Relaxed structures from a DFT study of interstitial O at the Σ5 (210)[001] symmetric tilt grain boundary in CsCl-type RuAl

They can include metastable forms and reference structures, such as a clean host or a free molecule. Learned potentials proposed many of the starting structures, and made any amorphous part.

A periodic cell (Al102ORu102), relaxed in r2SCAN with the first 36 atoms held:
205
Lattice="8.9491 0 0 0 13.3405 0 0 0 23.1187" pbc="T T T"
Al 1.492 8.792 0.239
Al 4.475 8.792 0.239
Al 7.458 8.792 0.239
Ru 0 10.866 0.193
Ru 2.983 10.866 0.193
Ru 5.966 10.866 0.193
Al 1.492 2.019 0.323
Al 4.475 2.019 0.323
Al 7.458 2.019 0.323
Ru 0 4.009 0.529
Ru 2.983 4.009 0.529
Ru 5.966 4.009 0.529
Al 1.492 5.805 1.626
Al 4.475 5.805 1.626
Al 7.458 5.805 1.626
Al 1.492 12.457 1.63
Al 4.475 12.457 1.63
Al 7.458 12.457 1.63
Ru 0 7.885 1.984
Ru 2.983 7.885 1.984
Ru 5.966 7.885 1.984
Al 1.492 3.628 21.249
Al 4.475 3.628 21.249
Al 7.458 3.628 21.249
Ru 0 8.159 21.508
Ru 2.983 8.159 21.508
Ru 5.966 8.159 21.508
Ru 0 1.497 21.608
Ru 2.983 1.497 21.608
Ru 5.966 1.497 21.608
Al 1.492 12.789 22.153
Al 4.475 12.789 22.153
Al 7.458 12.789 22.153
Ru 1.492 6.187 22.344
Ru 4.475 6.187 22.344
Ru 7.458 6.187 22.344
Ru 0 1.166 2.049
Ru 2.983 1.166 2.047
Ru 5.966 1.166 2.047
Al 1.49 3.218 2.712
Al 4.475 3.222 2.702
Al 7.459 3.218 2.712
Al 1.49 9.861 2.734
Al 4.475 9.861 2.732
Al 7.459 9.861 2.734
Ru 0 5.166 3.466
Ru 2.983 5.165 3.464
Ru 5.967 5.165 3.464
Ru 0.001 11.798 3.462
Ru 2.983 11.795 3.458
Ru 5.967 11.796 3.458
Al 1.496 0.494 4.088
Al 4.475 0.493 4.082
Al 7.454 0.494 4.088
Al 1.492 7.2 4.054
Al 4.475 7.199 4.055
Al 7.458 7.2 4.054
Ru 0 2.487 4.699
Ru 2.992 2.491 4.694
Ru 5.958 2.492 4.694
Ru 0 9.166 4.719
Ru 2.984 9.167 4.716
Ru 5.966 9.166 4.717
Al 1.49 4.452 5.451
Al 4.475 4.458 5.451
Al 7.459 4.452 5.452
Al 1.494 11.103 5.513
Al 4.475 11.103 5.511
Al 7.456 11.103 5.513
Ru 0 6.499 6.049
Ru 2.98 6.501 6.046
Ru 5.969 6.501 6.045
Ru 0.001 13.124 6.06
Ru 2.995 13.129 6.064
Ru 5.955 13.129 6.065
Al 1.526 1.82 6.664
Al 4.475 1.819 6.702
Al 7.425 1.821 6.663
Al 1.497 8.49 6.692
Al 4.475 8.487 6.691
Al 7.453 8.49 6.693
Ru 2.982 3.796 7.444
Ru 5.967 3.795 7.443
Ru 0 3.762 7.45
Ru 0 10.383 7.537
Ru 2.992 10.395 7.542
Ru 5.957 10.395 7.542
Al 1.486 5.816 7.961
Al 4.475 5.821 7.951
Al 7.463 5.816 7.962
Al 1.529 12.475 8.007
Al 7.421 12.475 8.007
Al 4.475 12.483 8.052
Ru 0 1.15 8.62
Ru 2.975 1.177 8.73
Ru 5.976 1.177 8.729
Ru 0 7.792 8.789
Ru 2.991 7.784 8.796
Ru 5.958 7.784 8.797
Al 1.477 3.09 9.493
Al 4.476 3.086 9.472
Al 7.472 3.09 9.493
Al 1.519 9.7 9.668
Al 4.475 9.728 9.683
Al 7.431 9.7 9.668
Ru 0.001 5.197 9.945
Ru 2.992 5.189 9.934
Ru 5.958 5.189 9.934
Ru 0.001 11.785 9.94
Ru 2.965 11.851 10.068
Ru 5.986 11.85 10.067
Al 1.463 0.548 10.555
Al 7.487 0.547 10.555
Al 4.476 0.556 10.598
Ru 1.487 7.176 10.78
Ru 4.473 7.159 10.782
Ru 7.463 7.175 10.781
Ru 2.952 2.484 11.765
Ru 5.997 2.486 11.767
Al 4.475 4.564 11.805
Al 1.535 4.66 11.808
Al 7.415 4.66 11.808
O 0 0.533 11.864
Al 1.449 11.293 11.88
Al 4.475 11.334 11.886
Al 7.501 11.293 11.88
Ru 0.001 2.776 12.113
Ru 0 9.3 12.08
Ru 2.981 9.342 12.093
Ru 5.969 9.342 12.093
Al 1.485 0.892 13.216
Al 4.474 0.896 13.193
Al 7.464 0.893 13.216
Al 1.505 7.538 13.197
Al 7.445 7.538 13.197
Al 4.475 7.555 13.189
Ru 0.001 5.496 13.559
Ru 3.005 5.479 13.579
Ru 5.945 5.479 13.579
Ru 2.963 12.186 13.595
Ru 5.986 12.186 13.594
Ru 0 12.138 13.706
Al 1.481 3.488 14.262
Al 4.475 3.479 14.302
Al 7.469 3.487 14.261
Al 1.506 10.117 14.286
Al 4.475 10.138 14.276
Al 7.444 10.117 14.286
Ru 2.984 1.548 15.037
Ru 5.964 1.548 15.036
Ru 0.001 8.183 15.032
Ru 2.988 8.181 15.036
Ru 5.962 8.181 15.036
Ru 0 1.548 15.068
Al 1.486 6.147 15.624
Al 4.475 6.148 15.643
Al 7.464 6.147 15.623
Al 4.475 12.85 15.649
Al 1.509 12.856 15.682
Al 7.44 12.856 15.682
Ru 0 4.165 16.285
Ru 2.976 4.173 16.279
Ru 5.975 4.173 16.279
Ru 0.001 10.853 16.27
Ru 2.987 10.856 16.271
Ru 5.962 10.856 16.271
Al 1.492 8.885 17.014
Al 4.475 8.884 17.019
Al 7.459 8.885 17.014
Al 1.501 2.233 17.102
Al 4.475 2.237 17.086
Al 7.448 2.233 17.102
Ru 0 0.208 17.65
Ru 2.989 0.209 17.649
Ru 5.96 0.208 17.649
Ru 0.001 6.833 17.618
Ru 2.981 6.836 17.62
Ru 5.97 6.837 17.619
Al 1.493 4.844 18.263
Al 4.476 4.846 18.257
Al 7.458 4.844 18.264
Al 1.492 11.521 18.264
Al 4.475 11.521 18.265
Al 7.458 11.521 18.264
Ru 0.001 9.544 19.003
Ru 2.982 9.545 19.002
Ru 5.969 9.545 19.002
Ru 0.001 2.945 19.118
Ru 2.987 2.946 19.119
Ru 5.963 2.945 19.119
Al 1.491 7.519 19.531
Al 4.475 7.519 19.529
Al 7.458 7.519 19.531
Al 1.493 0.86 19.604
Al 4.475 0.86 19.605
Al 7.457 0.86 19.603
Ru 0.001 12.172 20.288
Ru 2.983 12.172 20.288
Ru 5.967 12.172 20.288
Ru 0.001 5.554 20.364
Ru 2.983 5.553 20.364
Ru 5.966 5.553 20.364
Al 1.492 10.257 21.024
Al 4.475 10.256 21.023
Al 7.458 10.257 21.024

A periodic cell (Al102ORu102), relaxed in r2SCAN with the first 36 atoms held:
205
Lattice="8.9491 0 0 0 13.3405 0 0 0 23.1187" pbc="T T T"
Al 1.492 8.792 0.239
Al 4.475 8.792 0.239
Al 7.458 8.792 0.239
Ru 0 10.866 0.193
Ru 2.983 10.866 0.193
Ru 5.966 10.866 0.193
Al 1.492 2.019 0.323
Al 4.475 2.019 0.323
Al 7.458 2.019 0.323
Ru 0 4.009 0.529
Ru 2.983 4.009 0.529
Ru 5.966 4.009 0.529
Al 1.492 5.805 1.626
Al 4.475 5.805 1.626
Al 7.458 5.805 1.626
Al 1.492 12.457 1.63
Al 4.475 12.457 1.63
Al 7.458 12.457 1.63
Ru 0 7.885 1.984
Ru 2.983 7.885 1.984
Ru 5.966 7.885 1.984
Al 1.492 3.628 21.249
Al 4.475 3.628 21.249
Al 7.458 3.628 21.249
Ru 0 8.159 21.508
Ru 2.983 8.159 21.508
Ru 5.966 8.159 21.508
Ru 0 1.497 21.608
Ru 2.983 1.497 21.608
Ru 5.966 1.497 21.608
Al 1.492 12.789 22.153
Al 4.475 12.789 22.153
Al 7.458 12.789 22.153
Ru 1.492 6.187 22.344
Ru 4.475 6.187 22.344
Ru 7.458 6.187 22.344
Ru 0.001 1.166 2.046
Ru 2.983 1.166 2.046
Ru 5.966 1.166 2.044
Al 1.492 3.215 2.713
Al 4.475 3.215 2.713
Al 7.458 3.215 2.713
Al 1.491 9.861 2.731
Al 4.475 9.861 2.73
Al 7.458 9.861 2.731
Ru 0 5.162 3.462
Ru 2.983 5.162 3.462
Ru 5.966 5.161 3.462
Ru 0 11.795 3.455
Ru 2.984 11.794 3.455
Ru 5.966 11.796 3.454
Al 1.492 0.492 4.084
Al 4.474 0.497 4.076
Al 7.459 0.497 4.077
Al 1.492 7.197 4.052
Al 4.474 7.196 4.051
Al 7.458 7.196 4.051
Ru 0.001 2.486 4.705
Ru 2.982 2.486 4.705
Ru 5.966 2.486 4.704
Ru 0 9.163 4.713
Ru 2.984 9.164 4.713
Ru 5.966 9.163 4.711
Al 4.472 4.45 5.447
Al 7.46 4.45 5.447
Al 1.492 4.452 5.446
Al 1.492 11.102 5.503
Al 4.48 11.102 5.502
Al 7.453 11.102 5.502
Ru 0.001 6.496 6.042
Ru 2.982 6.496 6.042
Ru 5.966 6.493 6.039
Ru 5.966 13.139 6.046
Ru 2.991 13.13 6.053
Ru 8.941 13.13 6.053
Al 1.492 1.805 6.701
Al 4.468 1.813 6.701
Al 7.465 1.813 6.701
Al 1.492 8.481 6.688
Al 4.481 8.478 6.685
Al 7.451 8.478 6.685
Ru 0.007 3.785 7.439
Ru 2.976 3.784 7.439
Ru 5.966 3.787 7.432
Ru 2.994 10.375 7.518
Ru 5.966 10.387 7.533
Ru 8.938 10.375 7.518
Al 1.492 5.821 7.96
Al 4.472 5.809 7.95
Al 7.46 5.809 7.951
Al 1.492 12.499 7.968
Al 4.515 12.494 7.999
Al 7.417 12.494 7.999
Ru 0.008 1.144 8.736
Ru 2.975 1.143 8.736
Ru 5.966 1.175 8.72
Ru 2.996 7.781 8.787
Ru 5.965 7.77 8.789
Ru 8.935 7.781 8.787
Al 1.492 3.073 9.482
Al 4.468 3.082 9.456
Al 7.465 3.083 9.456
Al 1.492 9.652 9.645
Al 4.515 9.688 9.712
Al 7.417 9.688 9.712
Ru 0 5.188 9.937
Ru 2.985 5.187 9.937
Ru 5.966 5.181 9.925
Ru 2.991 11.77 9.894
Ru 8.941 11.769 9.893
Ru 5.966 11.84 10.057
Al 1.492 0.512 10.629
Al 4.477 0.549 10.583
Al 7.457 0.548 10.583
Ru 4.477 7.149 10.784
Ru 7.453 7.149 10.784
Ru 1.491 7.15 10.778
Ru 3.016 2.556 11.723
Ru 8.916 2.556 11.723
Ru 5.966 2.478 11.765
Al 1.492 4.58 11.802
Al 4.498 4.581 11.791
Al 7.435 4.582 11.791
Al 1.491 11.254 11.779
Al 4.398 11.39 11.887
Al 7.534 11.391 11.887
Ru 2.986 9.342 12.084
Ru 8.945 9.342 12.084
Ru 5.966 9.411 12.1
O 1.492 12.965 12.35
Al 4.447 0.874 13.187
Al 7.484 0.874 13.187
Al 1.491 1.181 13.191
Al 1.492 7.537 13.181
Al 4.498 7.563 13.18
Al 7.435 7.563 13.18
Ru 2.994 5.477 13.537
Ru 8.939 5.477 13.537
Ru 5.966 5.476 13.556
Ru 5.966 12.183 13.617
Ru 0.029 12.141 13.763
Ru 2.954 12.14 13.764
Al 4.474 3.49 14.281
Al 7.458 3.49 14.281
Al 1.491 10.066 14.273
Al 4.487 10.127 14.277
Al 7.446 10.127 14.277
Al 1.492 3.566 14.361
Ru 2.986 1.56 15.039
Ru 5.966 1.553 15.008
Ru 8.945 1.56 15.04
Ru 2.99 8.17 15.027
Ru 5.966 8.184 15.04
Ru 8.942 8.17 15.026
Al 1.492 6.148 15.621
Al 4.477 6.146 15.62
Al 7.456 6.146 15.62
Al 1.491 12.905 15.745
Al 4.491 12.858 15.685
Al 7.441 12.858 15.685
Ru 2.995 4.181 16.299
Ru 5.966 4.176 16.28
Ru 8.938 4.182 16.298
Ru 0.012 10.848 16.276
Ru 2.971 10.848 16.276
Ru 5.966 10.85 16.283
Al 1.492 8.867 17.018
Al 4.47 8.885 17.017
Al 7.463 8.885 17.017
Al 1.491 2.241 17.099
Al 4.486 2.235 17.088
Al 7.447 2.236 17.088
Ru -0.001 6.835 17.618
Ru 2.984 6.835 17.618
Ru 5.967 6.839 17.616
Ru 2.992 0.22 17.665
Ru 5.966 0.21 17.656
Ru 8.94 0.22 17.664
Al 1.492 4.848 18.268
Al 4.483 4.85 18.27
Al 7.451 4.85 18.27
Al 1.492 11.528 18.28
Al 4.472 11.522 18.266
Al 7.461 11.522 18.266
Ru 2.986 9.544 19.009
Ru 5.967 9.546 19.004
Ru 8.946 9.544 19.009
Ru 2.987 2.948 19.117
Ru 5.966 2.945 19.118
Ru 8.947 2.948 19.118
Al 1.492 7.519 19.529
Al 4.476 7.518 19.529
Al 7.457 7.518 19.529
Al 1.492 0.866 19.608
Al 4.478 0.865 19.611
Al 7.455 0.865 19.611
Ru 0 12.173 20.291
Ru 2.984 12.172 20.292
Ru 5.966 12.173 20.29
Ru 0.001 5.554 20.366
Ru 2.983 5.554 20.366
Ru 5.966 5.554 20.367
Al 1.492 10.257 21.026
Al 4.477 10.259 21.029
Al 7.456 10.26 21.029

A periodic cell (Al102ORu102), relaxed in r2SCAN with the first 36 atoms held:
205
Lattice="8.9491 0 0 0 13.3405 0 0 0 23.1187" pbc="T T T"
Al 1.492 8.792 0.239
Al 4.475 8.792 0.239
Al 7.458 8.792 0.239
Ru 0 10.866 0.193
Ru 2.983 10.866 0.193
Ru 5.966 10.866 0.193
Al 1.492 2.019 0.323
Al 4.475 2.019 0.323
Al 7.458 2.019 0.323
Ru 0 4.009 0.529
Ru 2.983 4.009 0.529
Ru 5.966 4.009 0.529
Al 1.492 5.805 1.626
Al 4.475 5.805 1.626
Al 7.458 5.805 1.626
Al 1.492 12.457 1.63
Al 4.475 12.457 1.63
Al 7.458 12.457 1.63
Ru 0 7.885 1.984
Ru 2.983 7.885 1.984
Ru 5.966 7.885 1.984
Al 1.492 3.628 21.249
Al 4.475 3.628 21.249
Al 7.458 3.628 21.249
Ru 0 8.159 21.508
Ru 2.983 8.159 21.508
Ru 5.966 8.159 21.508
Ru 0 1.497 21.608
Ru 2.983 1.497 21.608
Ru 5.966 1.497 21.608
Al 1.492 12.789 22.153
Al 4.475 12.789 22.153
Al 7.458 12.789 22.153
Ru 1.492 6.187 22.344
Ru 4.475 6.187 22.344
Ru 7.458 6.187 22.344
Ru 0.001 1.169 2.049
Ru 2.983 1.169 2.05
Ru 5.967 1.169 2.048
Al 1.491 3.222 2.711
Al 4.475 3.223 2.709
Al 7.459 3.223 2.71
Al 1.493 9.866 2.73
Al 4.476 9.866 2.731
Al 7.458 9.867 2.728
Ru 0 5.171 3.464
Ru 2.984 5.171 3.464
Ru 5.966 5.171 3.463
Ru 0.001 11.802 3.462
Ru 2.984 11.802 3.46
Ru 5.968 11.802 3.46
Al 1.491 0.5 4.09
Al 4.477 0.501 4.087
Al 7.46 0.502 4.086
Al 1.492 7.209 4.053
Al 4.475 7.209 4.053
Al 7.458 7.208 4.053
Ru 0 2.499 4.701
Ru 2.983 2.498 4.7
Ru 5.967 2.499 4.699
Ru 0 9.179 4.713
Ru 2.985 9.179 4.715
Ru 5.968 9.179 4.716
Al 1.491 4.467 5.447
Al 4.474 4.467 5.447
Al 7.457 4.468 5.446
Al 1.489 11.12 5.514
Al 4.477 11.12 5.514
Al 7.46 11.118 5.52
Ru 2.982 6.515 6.043
Ru 5.966 6.516 6.043
Ru 8.948 6.515 6.044
Ru 2.99 13.146 6.065
Ru 5.971 13.147 6.067
Ru 8.945 13.148 6.071
Al 1.491 1.832 6.689
Al 4.476 1.836 6.685
Al 7.455 1.835 6.692
Al 1.491 8.501 6.687
Al 4.476 8.503 6.691
Al 7.457 8.508 6.689
Ru 2.98 3.809 7.436
Ru 5.964 3.812 7.436
Ru 8.948 3.808 7.434
Ru 2.984 10.401 7.538
Ru 5.961 10.41 7.546
Ru 0.001 10.404 7.552
Al 1.49 5.839 7.958
Al 4.473 5.839 7.954
Al 7.458 5.834 7.955
Al 1.499 12.51 8.002
Al 4.505 12.5 8.022
Al 7.443 12.488 8.037
Ru 2.988 1.187 8.707
Ru 5.958 1.2 8.715
Ru 8.945 1.181 8.718
Ru 2.989 7.807 8.791
Ru 5.972 7.805 8.793
Ru 8.945 7.806 8.789
Al 1.478 3.12 9.464
Al 4.468 3.11 9.465
Al 7.462 3.116 9.469
Al 1.494 9.708 9.684
Al 4.507 9.725 9.694
Al 7.458 9.751 9.677
Ru 2.985 5.208 9.938
Ru 5.96 5.21 9.933
Ru 8.945 5.215 9.937
Ru 0.033 11.835 9.967
Ru 3.004 11.817 9.966
Ru 5.974 11.873 10.085
Al 1.529 0.643 10.558
Al 4.462 0.57 10.583
Al 7.425 0.603 10.571
Ru 1.486 7.183 10.779
Ru 4.477 7.182 10.777
Ru 7.464 7.188 10.779
Ru 2.964 2.509 11.772
Ru 5.941 2.5 11.766
Ru 8.896 2.628 11.829
Al 1.496 4.61 11.792
Al 4.475 4.582 11.795
Al 7.43 4.618 11.793
Al 1.568 11.31 11.896
Al 7.499 11.34 11.899
Al 4.427 11.362 11.897
O 0.743 12.967 11.871
Ru 3.001 9.315 12.101
Ru 0.016 9.373 12.1
Ru 5.971 9.364 12.095
Al 1.468 0.877 13.161
Al 4.453 0.859 13.185
Al 7.448 0.877 13.2
Al 1.489 7.533 13.191
Al 4.491 7.535 13.189
Al 7.457 7.547 13.187
Ru 8.943 5.47 13.548
Ru 2.986 5.463 13.554
Ru 5.958 5.463 13.565
Ru 5.974 12.175 13.607
Ru 3.004 12.118 13.743
Ru 0.024 12.109 13.775
Al 1.478 3.468 14.249
Al 4.462 3.464 14.27
Al 7.467 3.466 14.252
Al 1.503 10.079 14.298
Al 4.502 10.102 14.284
Al 7.445 10.114 14.298
Ru 0 1.527 15.019
Ru 2.969 1.526 15.011
Ru 5.957 1.543 15.019
Ru 2.991 8.159 15.034
Ru 5.971 8.162 15.038
Ru 8.948 8.164 15.039
Al 1.489 6.129 15.619
Al 4.473 6.127 15.628
Al 7.461 6.125 15.621
Al 7.442 12.841 15.685
Al 1.498 12.859 15.718
Al 4.497 12.854 15.69
Ru 0 4.153 16.272
Ru 2.976 4.155 16.268
Ru 5.967 4.156 16.269
Ru 0.003 10.829 16.291
Ru 2.984 10.832 16.295
Ru 5.958 10.841 16.285
Al 1.497 8.86 17.024
Al 4.475 8.867 17.021
Al 7.456 8.871 17.022
Al 1.492 2.217 17.081
Al 4.469 2.22 17.076
Al 7.455 2.221 17.079
Ru 0 6.82 17.616
Ru 2.983 6.82 17.619
Ru 5.968 6.822 17.617
Ru 2.987 0.202 17.66
Ru 5.967 0.205 17.657
Ru 8.944 0.205 17.657
Al 1.492 4.832 18.256
Al 4.475 4.832 18.253
Al 7.457 4.832 18.255
Al 1.491 11.514 18.278
Al 4.475 11.514 18.275
Al 7.458 11.515 18.27
Ru 2.985 9.534 19.01
Ru 5.972 9.536 19.007
Ru 8.947 9.535 19.014
Ru 0 2.938 19.111
Ru 2.983 2.938 19.11
Ru 5.965 2.938 19.111
Al 1.492 7.509 19.53
Al 4.476 7.51 19.53
Al 7.457 7.507 19.529
Al 1.491 0.858 19.606
Al 4.476 0.859 19.608
Al 7.458 0.86 19.608
Ru 0 12.167 20.291
Ru 2.984 12.169 20.292
Ru 5.967 12.17 20.291
Ru 0 5.549 20.363
Ru 2.983 5.547 20.364
Ru 5.967 5.547 20.364
Al 1.494 10.256 21.028
Al 4.476 10.256 21.026
Al 7.455 10.258 21.031

A periodic cell (Al102ORu102), relaxed in r2SCAN with the first 36 atoms held:
205
Lattice="8.9491 0 0 0 13.3405 0 0 0 23.1187" pbc="T T T"
Al 1.492 8.792 0.239
Al 4.475 8.792 0.239
Al 7.458 8.792 0.239
Ru 0 10.866 0.193
Ru 2.983 10.866 0.193
Ru 5.966 10.866 0.193
Al 1.492 2.019 0.323
Al 4.475 2.019 0.323
Al 7.458 2.019 0.323
Ru 0 4.009 0.529
Ru 2.983 4.009 0.529
Ru 5.966 4.009 0.529
Al 1.492 5.805 1.626
Al 4.475 5.805 1.626
Al 7.458 5.805 1.626
Al 1.492 12.457 1.63
Al 4.475 12.457 1.63
Al 7.458 12.457 1.63
Ru 0 7.885 1.984
Ru 2.983 7.885 1.984
Ru 5.966 7.885 1.984
Al 1.492 3.628 21.249
Al 4.475 3.628 21.249
Al 7.458 3.628 21.249
Ru 0 8.159 21.508
Ru 2.983 8.159 21.508
Ru 5.966 8.159 21.508
Ru 0 1.497 21.608
Ru 2.983 1.497 21.608
Ru 5.966 1.497 21.608
Al 1.492 12.789 22.153
Al 4.475 12.789 22.153
Al 7.458 12.789 22.153
Ru 1.492 6.187 22.344
Ru 4.475 6.187 22.344
Ru 7.458 6.187 22.344
Ru 0 1.163 2.045
Ru 2.983 1.163 2.045
Ru 5.966 1.163 2.044
Al 1.492 3.216 2.708
Al 4.475 3.216 2.708
Al 7.458 3.216 2.708
Al 1.492 9.855 2.735
Al 4.475 9.856 2.736
Al 7.457 9.855 2.735
Ru 0 5.162 3.461
Ru 2.983 5.161 3.461
Ru 5.966 5.162 3.461
Ru 0 11.785 3.453
Ru 2.983 11.787 3.455
Ru 5.967 11.788 3.456
Al 1.493 0.487 4.08
Al 4.475 0.487 4.082
Al 7.456 0.487 4.08
Al 1.492 7.192 4.058
Al 4.475 7.193 4.056
Al 7.458 7.192 4.058
Ru 0 2.483 4.693
Ru 2.982 2.481 4.693
Ru 5.967 2.481 4.693
Ru 0.001 9.157 4.719
Ru 2.983 9.157 4.719
Ru 5.966 9.157 4.719
Al 4.475 4.449 5.441
Al 1.492 4.451 5.441
Al 7.457 4.451 5.441
Al 1.495 11.088 5.512
Al 4.475 11.092 5.511
Al 7.455 11.088 5.513
Ru 2.985 6.492 6.05
Ru 5.964 6.492 6.049
Ru 0 13.107 6.043
Ru 0 6.492 6.051
Ru 2.983 13.116 6.057
Ru 5.967 13.116 6.057
Al 1.492 1.801 6.676
Al 4.475 1.806 6.673
Al 7.458 1.801 6.676
Al 1.491 8.475 6.7
Al 4.475 8.475 6.699
Al 7.458 8.475 6.701
Ru 0 3.786 7.42
Ru 2.984 3.78 7.424
Ru 5.965 3.78 7.423
Ru 0 10.375 7.544
Ru 2.984 10.374 7.542
Ru 5.965 10.374 7.542
Al 1.497 5.804 7.963
Al 4.475 5.8 7.968
Al 7.452 5.804 7.963
Al 1.492 12.456 8.01
Al 4.475 12.454 8.011
Al 7.458 12.456 8.01
Ru 0 1.121 8.657
Ru 2.997 1.137 8.683
Ru 5.953 1.137 8.684
Ru 0 7.767 8.81
Ru 2.984 7.765 8.806
Ru 5.965 7.765 8.807
Al 1.488 3.044 9.416
Al 7.462 3.045 9.416
Al 4.475 3.062 9.442
Al 1.494 9.688 9.684
Al 4.475 9.679 9.69
Al 7.456 9.688 9.684
Ru 0.001 5.159 9.941
Ru 2.982 5.155 9.946
Ru 5.968 5.154 9.947
Ru 0 11.809 10.027
Ru 2.989 11.81 10.022
Ru 5.96 11.81 10.023
Al 1.51 0.5 10.532
Al 7.439 0.5 10.531
Al 4.475 0.524 10.572
Ru 1.503 7.126 10.789
Ru 4.473 7.113 10.788
Ru 7.446 7.125 10.789
Ru 0 2.32 11.444
Ru 2.965 2.445 11.684
Ru 5.984 2.445 11.686
Al 1.462 4.519 11.793
Al 4.475 4.502 11.802
Al 7.489 4.518 11.793
Al 1.502 11.319 11.87
Al 4.474 11.321 11.874
Al 7.448 11.319 11.87
Ru 0 9.337 12.071
Ru 2.984 9.33 12.081
Ru 5.965 9.331 12.081
Al 1.482 0.875 13.159
Al 4.474 0.909 13.169
Al 7.467 0.875 13.159
Al 1.489 7.55 13.184
Al 4.475 7.539 13.18
Al 7.461 7.55 13.184
O 0 3.248 13.421
Ru 2.969 5.455 13.53
Ru 5.981 5.455 13.529
Ru 0 12.196 13.587
Ru 2.986 12.18 13.605
Ru 5.963 12.18 13.604
Ru 0 5.53 13.651
Al 4.475 3.499 14.337
Al 1.491 10.134 14.267
Al 4.475 10.132 14.267
Al 7.458 10.134 14.267
Al 1.567 3.53 14.419
Al 7.382 3.53 14.419
Ru 2.969 1.547 15.01
Ru 5.979 1.546 15.01
Ru 0 8.193 15.023
Ru 2.988 8.187 15.02
Ru 5.962 8.187 15.021
Ru 0 1.544 15.121
Al 1.514 6.17 15.646
Al 4.475 6.157 15.613
Al 7.436 6.17 15.646
Al 1.491 12.848 15.649
Al 7.458 12.847 15.649
Al 4.475 12.854 15.647
Ru 3.002 4.197 16.331
Ru 5.948 4.197 16.331
Ru 0.001 10.858 16.259
Ru 2.983 10.857 16.262
Ru 5.966 10.857 16.262
Ru 0 4.201 16.355
Al 1.493 8.89 17.007
Al 4.475 8.893 17.01
Al 7.458 8.89 17.006
Al 1.517 2.248 17.11
Al 4.475 2.229 17.078
Al 7.432 2.247 17.11
Ru 0 0.214 17.633
Ru 2.986 0.212 17.636
Ru 5.964 0.211 17.637
Ru 0 6.846 17.623
Ru 2.99 6.851 17.622
Ru 5.961 6.851 17.622
Al 1.503 4.862 18.299
Al 4.475 4.862 18.301
Al 7.447 4.862 18.3
Al 1.49 11.531 18.255
Al 4.474 11.527 18.256
Al 7.46 11.531 18.255
Ru 0 9.554 18.998
Ru 2.982 9.555 18.999
Ru 5.969 9.555 18.998
Ru 0.001 2.947 19.124
Ru 2.989 2.943 19.125
Ru 5.961 2.943 19.125
Al 1.493 7.53 19.53
Al 4.475 7.534 19.534
Al 7.457 7.529 19.53
Al 1.492 0.858 19.598
Al 4.475 0.857 19.598
Al 7.458 0.858 19.598
Ru 0 12.175 20.284
Ru 2.983 12.176 20.284
Ru 5.967 12.175 20.284
Ru 0.001 5.558 20.369
Ru 2.984 5.559 20.373
Ru 5.966 5.56 20.373
Al 1.493 10.258 21.024
Al 4.475 10.258 21.021
Al 7.458 10.258 21.024
